Relaxed structures from a DFT study of Cu on Ge's site at the 30° Shockley partial in Ge (Fd-3m)

They can include metastable forms and reference structures, such as a clean host or a free molecule. Learned potentials proposed many of the starting structures, and made any amorphous part.

The defect in the dipole's cell (CuGe575, charge -1), relaxed in r2SCAN:
576
Lattice="21.4749 -19.7064 0.976 20.3655 19.7064 -0.8394 0 0 16.0607" pbc="T T T"
Ge 12.513 9.415 -0.331
Ge 28.771 10.26 -0.284
Ge 17.228 6.142 -0.159
Ge 26.498 6.965 -0.186
Ge 26.472 9.415 -0.198
Ge 14.852 10.232 -0.215
Ge 14.873 12.702 -0.198
Ge 17.285 3.684 -0.088
Ge 24.254 3.685 -0.07
Ge 24.194 6.14 -0.13
Ge 19.55 6.956 -0.13
Ge 19.526 9.415 -0.149
Ge 21.846 10.233 -0.146
Ge 21.851 12.692 -0.119
Ge 17.211 13.519 -0.134
Ge 24.166 13.514 -0.147
Ge 17.266 15.983 -0.064
Ge 24.201 15.971 -0.082
Ge 21.952 2.86 -0.044
Ge 19.606 16.808 -0.035
Ge 19.764 -0.416 0.092
Ge 15.206 0.403 0.078
Ge 22.067 0.404 0.073
Ge 19.899 -2.871 0.197
Ge 12.94 -0.43 0.155
Ge 12.973 -2.9 0.286
Ge 26.899 -2.87 0.283
Ge 29.327 -6.961 0.439
Ge 10.748 -6.299 0.456
Ge 10.742 -3.893 0.456
Ge 31.663 -3.635 0.495
Ge 8.408 -7.017 0.581
Ge 31.665 -6.119 0.552
Ge 6.138 -2.894 0.697
Ge 34.024 -2.838 0.868
Ge 6.2 -0.409 0.872
Ge 3.944 0.428 0.965
Ge 41.243 -0.422 1.075
Ge 38.94 0.416 1.116
Ge 4.225 2.886 1.194
Ge 34.216 -0.376 1.288
Ge 6.596 3.686 1.278
Ge 6.643 6.152 1.368
Ge 34.538 3.76 1.47
Ge 34.569 6.201 1.521
Ge 8.994 6.934 1.584
Ge 32.227 3.004 1.69
Ge 29.951 7.027 1.672
Ge 29.937 9.462 1.697
Ge 11.348 10.256 1.653
Ge 9.6 -0.651 1.793
Ge 11.436 2.808 1.755
Ge 13.758 3.667 1.837
Ge 13.714 6.132 1.752
Ge 27.665 6.158 1.813
Ge 16.043 6.955 1.831
Ge 16.029 9.419 1.806
Ge 25.314 10.23 1.819
Ge 25.312 12.68 1.842
Ge 18.466 2.86 1.945
Ge 25.422 2.866 1.943
Ge 27.712 3.702 1.869
Ge 20.718 6.135 1.888
Ge 23.03 6.954 1.878
Ge 23.003 9.409 1.86
Ge 18.357 10.237 1.853
Ge 18.369 12.7 1.878
Ge 20.696 13.519 1.895
Ge 23.068 16.808 1.948
Ge 20.779 3.678 1.952
Ge 20.745 15.979 1.965
Ge 16.299 -0.42 2.138
Ge 23.257 -0.418 2.084
Ge 30.066 -0.399 2.066
Ge 11.752 0.382 2.135
Ge 18.601 0.406 2.1
Ge 25.553 0.409 2.055
Ge 18.732 -16.822 2.167
Ge 21.062 -15.993 2.153
Ge 21.123 -13.533 2.236
Ge 21.075 -3.691 2.216
Ge 16.428 -2.876 2.227
Ge 23.388 -2.873 2.227
Ge 16.512 -12.693 2.291
Ge 23.452 -12.713 2.258
Ge 23.474 -10.251 2.295
Ge 16.52 -10.241 2.323
Ge 18.831 -9.422 2.288
Ge 25.805 -9.437 2.347
Ge 18.813 -6.967 2.279
Ge 25.798 -6.973 2.33
Ge 14.174 -6.164 2.343
Ge 21.126 -6.148 2.272
Ge 14.134 -3.71 2.291
Ge 28.089 -3.685 2.338
Ge 11.894 -9.458 2.449
Ge 28.126 -6.152 2.416
Ge 9.581 -3.008 2.43
Ge 30.409 -2.827 2.421
Ge 32.217 0.648 2.353
Ge 30.491 -10.287 2.518
Ge 11.882 -7.019 2.476
Ge 32.844 -6.968 2.588
Ge 7.253 -6.212 2.608
Ge 7.274 -3.774 2.651
Ge 35.189 -6.169 2.778
Ge 7.574 0.376 2.797
Ge 35.231 -3.699 2.853
Ge 37.598 -2.898 2.933
Ge 2.812 -0.424 2.956
Ge 0.522 0.417 3.006
Ge 37.871 -0.437 3.14
Ge 35.615 0.405 3.211
Ge 7.797 2.823 3.268
Ge 35.682 2.888 3.422
Ge 10.175 6.076 3.628
Ge 33.424 7.011 3.554
Ge 10.17 3.581 3.687
Ge 31.098 3.887 3.683
Ge 31.086 6.295 3.686
Ge 12.512 6.931 3.733
Ge 12.516 9.414 3.688
Ge 28.785 10.249 3.733
Ge 26.506 6.97 3.829
Ge 26.477 9.422 3.817
Ge 14.852 10.235 3.802
Ge 14.873 12.707 3.824
Ge 14.955 2.851 3.889
Ge 28.87 2.892 3.878
Ge 17.279 3.675 3.93
Ge 24.259 3.682 3.948
Ge 17.222 6.135 3.857
Ge 24.202 6.139 3.885
Ge 19.544 6.954 3.885
Ge 19.525 9.414 3.864
Ge 21.845 10.235 3.869
Ge 21.855 12.695 3.892
Ge 17.212 13.516 3.891
Ge 24.174 13.517 3.865
Ge 24.22 15.976 3.927
Ge 21.958 2.861 3.973
Ge 17.263 15.978 3.966
Ge 19.601 16.806 3.989
Ge 19.805 -0.414 4.103
Ge 26.648 -0.413 4.115
Ge 15.086 0.4 4.128
Ge 22.104 0.406 4.09
Ge 28.912 0.42 4.053
Ge 22.203 -16.819 4.154
Ge 17.62 -15.981 4.206
Ge 24.546 -15.989 4.184
Ge 17.601 -3.695 4.236
Ge 19.905 -2.87 4.214
Ge 12.774 -0.455 4.234
Ge 17.66 -13.523 4.279
Ge 24.611 -13.528 4.268
Ge 19.977 -12.704 4.256
Ge 26.952 -12.717 4.34
Ge 19.99 -10.245 4.291
Ge 15.365 -9.423 4.343
Ge 22.31 -9.427 4.299
Ge 15.347 -6.972 4.338
Ge 22.294 -6.969 4.289
Ge 24.616 -6.155 4.322
Ge 17.653 -6.149 4.288
Ge 24.568 -3.696 4.26
Ge 12.975 -2.902 4.308
Ge 26.882 -2.863 4.306
Ge 13.065 -10.264 4.424
Ge 26.983 -10.247 4.369
Ge 29.335 -6.952 4.45
Ge 29.323 -9.436 4.494
Ge 10.7 -6.169 4.48
Ge 31.674 -6.098 4.55
Ge 10.685 -3.707 4.488
Ge 31.685 -3.602 4.492
Ge 8.403 -7.012 4.6
Ge 6.179 -2.921 4.702
Ge 6.387 -0.455 4.814
Ge 34.077 -2.856 4.862
Ge 4.082 0.409 4.926
Ge 32.311 0.645 4.921
Ge 41.224 -0.427 5.146
Ge 34.453 -0.417 5.205
Ge 38.943 0.417 5.206
Ge 4.243 2.877 5.197
Ge 6.608 3.677 5.272
Ge 6.652 6.148 5.372
Ge 34.583 3.78 5.459
Ge 34.587 6.217 5.536
Ge 32.288 2.999 5.594
Ge 8.999 6.935 5.592
Ge 29.954 7.025 5.735
Ge 29.94 9.462 5.733
Ge 11.345 10.268 5.663
Ge 11.404 2.79 5.785
Ge 13.703 6.118 5.772
Ge 27.664 6.159 5.833
Ge 16.036 6.944 5.847
Ge 16.028 9.409 5.819
Ge 25.311 10.228 5.835
Ge 13.74 3.648 5.857
Ge 27.715 3.704 5.886
Ge 20.719 6.137 5.902
Ge 23.032 6.954 5.89
Ge 23.001 9.409 5.873
Ge 18.358 10.228 5.868
Ge 18.377 12.69 5.892
Ge 25.304 12.678 5.863
Ge 20.703 13.515 5.909
Ge 30.286 -0.353 5.975
Ge 18.471 2.862 5.959
Ge 25.424 2.866 5.967
Ge 20.782 3.68 5.967
Ge 20.756 15.975 5.976
Ge 23.081 16.808 5.956
Ge 16.337 -0.421 6.109
Ge 23.247 -0.416 6.135
Ge 18.631 0.408 6.091
Ge 25.541 0.411 6.127
Ge 18.745 -16.816 6.197
Ge 21.07 -15.984 6.181
Ge 21.077 -3.689 6.236
Ge 16.433 -2.876 6.235
Ge 23.389 -2.872 6.248
Ge 21.127 -13.524 6.257
Ge 16.527 -12.682 6.304
Ge 23.454 -12.702 6.277
Ge 16.525 -10.232 6.34
Ge 23.48 -10.24 6.311
Ge 18.837 -9.417 6.306
Ge 18.815 -6.963 6.299
Ge 25.811 -6.958 6.345
Ge 21.128 -6.146 6.291
Ge 14.14 -3.712 6.312
Ge 28.114 -3.659 6.348
Ge 11.577 0.356 6.257
Ge 11.896 -9.46 6.437
Ge 25.812 -9.425 6.364
Ge 11.887 -7.024 6.438
Ge 14.181 -6.166 6.351
Ge 28.143 -6.132 6.426
Ge 30.448 -2.797 6.423
Ge 30.492 -10.284 6.531
Ge 32.836 -6.95 6.602
Ge 7.242 -6.212 6.628
Ge 9.547 -2.996 6.579
Ge 7.25 -3.778 6.699
Ge 35.184 -6.163 6.8
Ge 35.226 -3.694 6.886
Ge 2.89 -0.423 6.924
Ge 7.384 0.413 6.92
Ge 37.586 -2.888 6.958
Ge 0.604 0.418 6.99
Ge 37.761 -0.417 7.199
Ge 9.525 -0.644 7.252
Ge 35.475 0.455 7.287
Ge 7.758 2.845 7.301
Ge 35.654 2.922 7.453
Ge 10.164 6.08 7.646
Ge 33.434 7.016 7.573
Ge 10.15 3.587 7.707
Ge 31.169 3.714 7.692
Ge 31.138 6.175 7.692
Ge 12.504 6.934 7.746
Ge 12.511 9.417 7.698
Ge 28.768 10.267 7.742
Ge 26.499 6.965 7.846
Ge 26.472 9.415 7.831
Ge 14.853 10.226 7.812
Ge 14.878 12.694 7.83
Ge 14.969 2.851 7.901
Ge 28.886 2.898 7.889
Ge 17.284 3.684 7.944
Ge 17.227 6.142 7.872
Ge 24.195 6.138 7.902
Ge 19.549 6.957 7.901
Ge 19.526 9.416 7.882
Ge 21.845 10.234 7.886
Ge 21.85 12.693 7.912
Ge 17.216 13.512 7.898
Ge 24.165 13.515 7.885
Ge 24.2 15.972 7.949
Ge 29.135 0.454 8.028
Ge 21.956 2.86 7.991
Ge 24.259 3.683 7.967
Ge 17.275 15.974 7.973
Ge 19.614 16.807 7.999
Ge 19.774 -0.414 8.136
Ge 26.817 -0.401 8.105
Ge 15.204 0.403 8.109
Ge 22.082 0.405 8.128
Ge 22.224 -16.817 8.168
Ge 17.611 -15.981 8.229
Ge 24.563 -15.989 8.192
Ge 19.902 -2.869 8.232
Ge 12.937 -0.43 8.185
Ge 17.659 -13.521 8.3
Ge 24.62 -13.527 8.278
Ge 19.977 -12.701 8.275
Ge 19.995 -10.242 8.308
Ge 22.315 -9.422 8.316
Ge 22.306 -6.961 8.303
Ge 17.645 -6.146 8.306
Ge 24.629 -6.144 8.336
Ge 17.596 -3.69 8.254
Ge 24.589 -3.682 8.274
Ge 12.972 -2.9 8.316
Ge 26.915 -2.858 8.324
Ge 26.961 -12.723 8.35
Ge 26.987 -10.25 8.382
Ge 13.051 -10.243 8.441
Ge 15.362 -9.424 8.361
Ge 15.338 -6.974 8.357
Ge 29.324 -9.433 8.508
Ge 29.334 -6.947 8.466
Ge 10.746 -6.298 8.485
Ge 10.741 -3.892 8.486
Ge 31.675 -3.586 8.52
Ge 8.406 -7.011 8.607
Ge 31.667 -6.085 8.569
Ge 6.137 -2.892 8.729
Ge 34.054 -2.831 8.887
Ge 6.195 -0.407 8.903
Ge 3.937 0.428 8.998
Ge 41.287 -0.426 9.125
Ge 39.003 0.415 9.179
Ge 4.224 2.886 9.227
Ge 34.323 -0.382 9.291
Ge 6.595 3.685 9.309
Ge 6.643 6.152 9.398
Ge 34.563 3.776 9.51
Ge 34.588 6.213 9.561
Ge 8.993 6.935 9.612
Ge 32.264 3.013 9.749
Ge 29.957 7.033 9.693
Ge 29.939 9.466 9.716
Ge 11.343 10.266 9.677
Ge 9.596 -0.65 9.82
Ge 11.434 2.808 9.784
Ge 13.712 6.133 9.781
Ge 27.674 6.158 9.84
Ge 16.027 9.42 9.838
Ge 25.315 10.229 9.849
Ge 13.756 3.668 9.866
Ge 27.731 3.703 9.908
Ge 20.718 6.136 9.919
Ge 16.041 6.956 9.862
Ge 23.031 6.954 9.909
Ge 23.004 9.409 9.89
Ge 18.356 10.236 9.885
Ge 18.369 12.698 9.913
Ge 25.312 12.679 9.872
Ge 20.696 13.517 9.929
Ge 18.467 2.862 9.976
Ge 25.442 2.866 9.975
Ge 20.78 3.68 9.983
Ge 20.746 15.976 10.001
Ge 23.069 16.807 9.982
Ge 23.316 -0.407 10.13
Ge 30.221 -0.348 10.138
Ge 18.598 0.408 10.132
Ge 25.639 0.414 10.117
Ge 18.749 -16.818 10.212
Ge 21.074 -15.988 10.193
Ge 21.087 -3.682 10.248
Ge 16.296 -0.419 10.169
Ge 11.748 0.382 10.164
Ge 21.131 -13.528 10.271
Ge 16.526 -12.681 10.326
Ge 23.458 -12.708 10.291
Ge 23.481 -10.245 10.326
Ge 18.839 -9.413 10.319
Ge 18.821 -6.959 10.31
Ge 21.136 -6.14 10.302
Ge 14.133 -3.708 10.321
Ge 16.428 -2.875 10.258
Ge 23.404 -2.864 10.26
Ge 16.528 -10.231 10.356
Ge 25.811 -9.429 10.378
Ge 25.809 -6.962 10.36
Ge 14.175 -6.162 10.374
Ge 28.138 -6.138 10.447
Ge 28.123 -3.667 10.372
Ge 32.411 0.67 10.427
Ge 30.49 -10.285 10.546
Ge 11.895 -9.453 10.48
Ge 11.882 -7.016 10.505
Ge 9.58 -3.007 10.46
Ge 30.447 -2.8 10.476
Ge 32.835 -6.954 10.614
Ge 7.253 -6.212 10.638
Ge 7.274 -3.774 10.681
Ge 35.189 -6.179 10.799
Ge 7.572 0.376 10.827
Ge 35.233 -3.717 10.875
Ge 37.6 -2.903 10.964
Ge 2.82 -0.426 11
Ge 0.534 0.413 11.058
Ge 37.894 -0.446 11.183
Ge 35.633 0.375 11.259
Ge 7.796 2.823 11.299
Ge 35.664 2.865 11.47
Ge 33.428 7.024 11.587
Ge 10.17 3.581 11.717
Ge 31.128 3.921 11.74
Ge 10.173 6.077 11.657
Ge 31.091 6.316 11.704
Ge 12.512 9.418 11.714
Ge 12.51 6.934 11.76
Ge 26.48 9.42 11.845
Ge 14.848 10.238 11.833
Ge 28.788 10.244 11.76
Ge 14.953 2.852 11.918
Ge 28.906 2.915 11.912
Ge 17.22 6.137 11.888
Ge 24.206 6.139 11.913
Ge 19.543 6.954 11.916
Ge 26.512 6.969 11.857
Ge 19.524 9.414 11.895
Ge 21.845 10.234 11.9
Ge 14.864 12.711 11.856
Ge 21.856 12.694 11.924
Ge 17.206 13.516 11.924
Ge 24.176 13.515 11.897
Ge 21.963 2.863 12.001
Ge 17.277 3.677 11.96
Ge 24.267 3.682 11.976
Ge 17.255 15.977 12.001
Ge 24.221 15.974 11.959
Ge 19.594 16.804 12.023
Ge 19.811 -0.412 12.128
Ge 22.113 0.408 12.111
Ge 22.207 -16.82 12.192
Ge 17.602 -15.988 12.242
Ge 24.548 -15.991 12.219
Ge 19.908 -2.867 12.242
Ge 26.8 -0.387 12.181
Ge 15.08 0.401 12.156
Ge 29.12 0.462 12.181
Ge 17.659 -13.528 12.315
Ge 24.611 -13.53 12.301
Ge 19.976 -12.703 12.288
Ge 19.993 -10.242 12.323
Ge 22.314 -9.422 12.33
Ge 22.304 -6.96 12.319
Ge 17.656 -6.146 12.318
Ge 17.604 -3.692 12.266
Ge 24.593 -3.678 12.29
Ge 12.974 -2.902 12.338
Ge 26.92 -2.851 12.344
Ge 12.77 -0.455 12.263
Ge 26.952 -12.721 12.371
Ge 26.981 -10.252 12.399
Ge 15.368 -9.415 12.373
Ge 15.35 -6.967 12.369
Ge 24.63 -6.143 12.353
Ge 13.07 -10.256 12.454
Ge 29.32 -9.444 12.525
Ge 29.329 -6.964 12.481
Ge 10.7 -6.169 12.511
Ge 10.684 -3.706 12.518
Ge 8.405 -7.016 12.627
Ge 31.659 -6.108 12.586
Ge 31.674 -3.625 12.558
Ge 6.181 -2.923 12.734
Ge 6.393 -0.457 12.85
Cu 32.123 0.62 12.834
Ge 34.061 -2.893 12.872
Ge 4.089 0.407 12.964
Ge 34.19 -0.439 13.08
Ge 41.214 -0.43 13.193
Ge 4.247 2.875 13.23
Ge 38.925 0.408 13.254
Ge 6.61 3.676 13.305
Ge 6.652 6.145 13.403
Ge 34.475 3.737 13.478
Ge 32.193 2.829 13.614
Ge 34.566 6.181 13.562
Ge 8.998 6.932 13.624
Ge 11.343 10.261 13.694
Ge 11.404 2.791 13.815
Ge 13.701 6.12 13.801
Ge 29.957 7.025 13.763
Ge 29.94 9.459 13.764
Ge 13.739 3.649 13.887
Ge 27.721 3.707 13.915
Ge 20.72 6.137 13.93
Ge 27.667 6.16 13.864
Ge 16.034 6.947 13.878
Ge 23.033 6.953 13.918
Ge 16.025 9.413 13.85
Ge 23.003 9.408 13.903
Ge 18.357 10.229 13.899
Ge 25.314 10.226 13.864
Ge 18.374 12.691 13.924
Ge 25.306 12.675 13.893
Ge 20.701 13.514 13.94
Ge 18.471 2.862 13.987
Ge 25.43 2.87 13.995
Ge 20.782 3.68 13.994
Ge 20.754 15.974 14.007
Ge 23.08 16.806 13.987
Ge 16.334 -0.42 14.134
Ge 23.257 -0.416 14.148
Ge 18.626 0.409 14.111
Ge 25.555 0.414 14.132
Ge 18.732 -16.823 14.228
Ge 21.059 -15.989 14.213
Ge 30.502 -0.347 14.21
Ge 21.122 -13.53 14.289
Ge 16.505 -12.694 14.332
Ge 23.449 -12.707 14.308
Ge 23.475 -10.246 14.342
Ge 18.832 -9.421 14.335
Ge 18.814 -6.965 14.328
Ge 21.128 -6.146 14.319
Ge 14.139 -3.712 14.342
Ge 21.078 -3.689 14.263
Ge 16.432 -2.876 14.264
Ge 23.392 -2.871 14.273
Ge 11.578 0.356 14.288
Ge 16.52 -10.241 14.369
Ge 25.806 -9.434 14.394
Ge 25.805 -6.968 14.377
Ge 14.18 -6.165 14.381
Ge 28.12 -3.681 14.383
Ge 11.896 -9.46 14.467
Ge 11.887 -7.024 14.468
Ge 28.137 -6.149 14.459
Ge 30.444 -2.807 14.503
Ge 30.49 -10.289 14.562
Ge 32.828 -6.962 14.633
Ge 9.549 -2.997 14.61
Ge 7.246 -6.219 14.659
Ge 7.253 -3.783 14.73
Ge 35.17 -6.161 14.833
Ge 35.206 -3.688 14.918
Ge 37.561 -2.884 14.985
Ge 2.89 -0.426 14.958
Ge 0.602 0.415 15.024
Ge 7.391 0.413 14.952
Ge 37.628 -0.405 15.195
Ge 35.266 0.441 15.241
Ge 9.53 -0.645 15.286
Ge 7.761 2.845 15.333
Ge 35.592 2.898 15.46
Ge 33.419 7.01 15.593
Ge 10.153 3.587 15.739
Ge 31.156 3.721 15.674
Ge 10.165 6.08 15.677
Ge 31.123 6.172 15.734
Ge 12.505 6.933 15.778
Ge 14.969 2.851 15.931
Ge 28.879 2.891 15.925
Ge 29.058 0.432 16.032
Ge 26.757 -0.415 16.133
Ge 22.221 -16.819 16.196
Ge 17.567 -16 16.249
Ge 24.561 -15.992 16.222
Ge 17.639 -13.537 16.324
Ge 24.617 -13.531 16.308
Ge 19.961 -12.712 16.303
Ge 19.985 -10.251 16.337
Ge 22.307 -9.43 16.345
Ge 22.297 -6.969 16.334
Ge 17.642 -6.148 16.334
Ge 17.594 -3.692 16.282
Ge 24.575 -3.692 16.302
Ge 26.959 -12.728 16.381
Ge 26.983 -10.257 16.413
Ge 15.357 -9.428 16.388
Ge 15.336 -6.977 16.386
Ge 24.621 -6.153 16.366
Ge 13.048 -10.249 16.47
Ge 29.32 -9.443 16.541
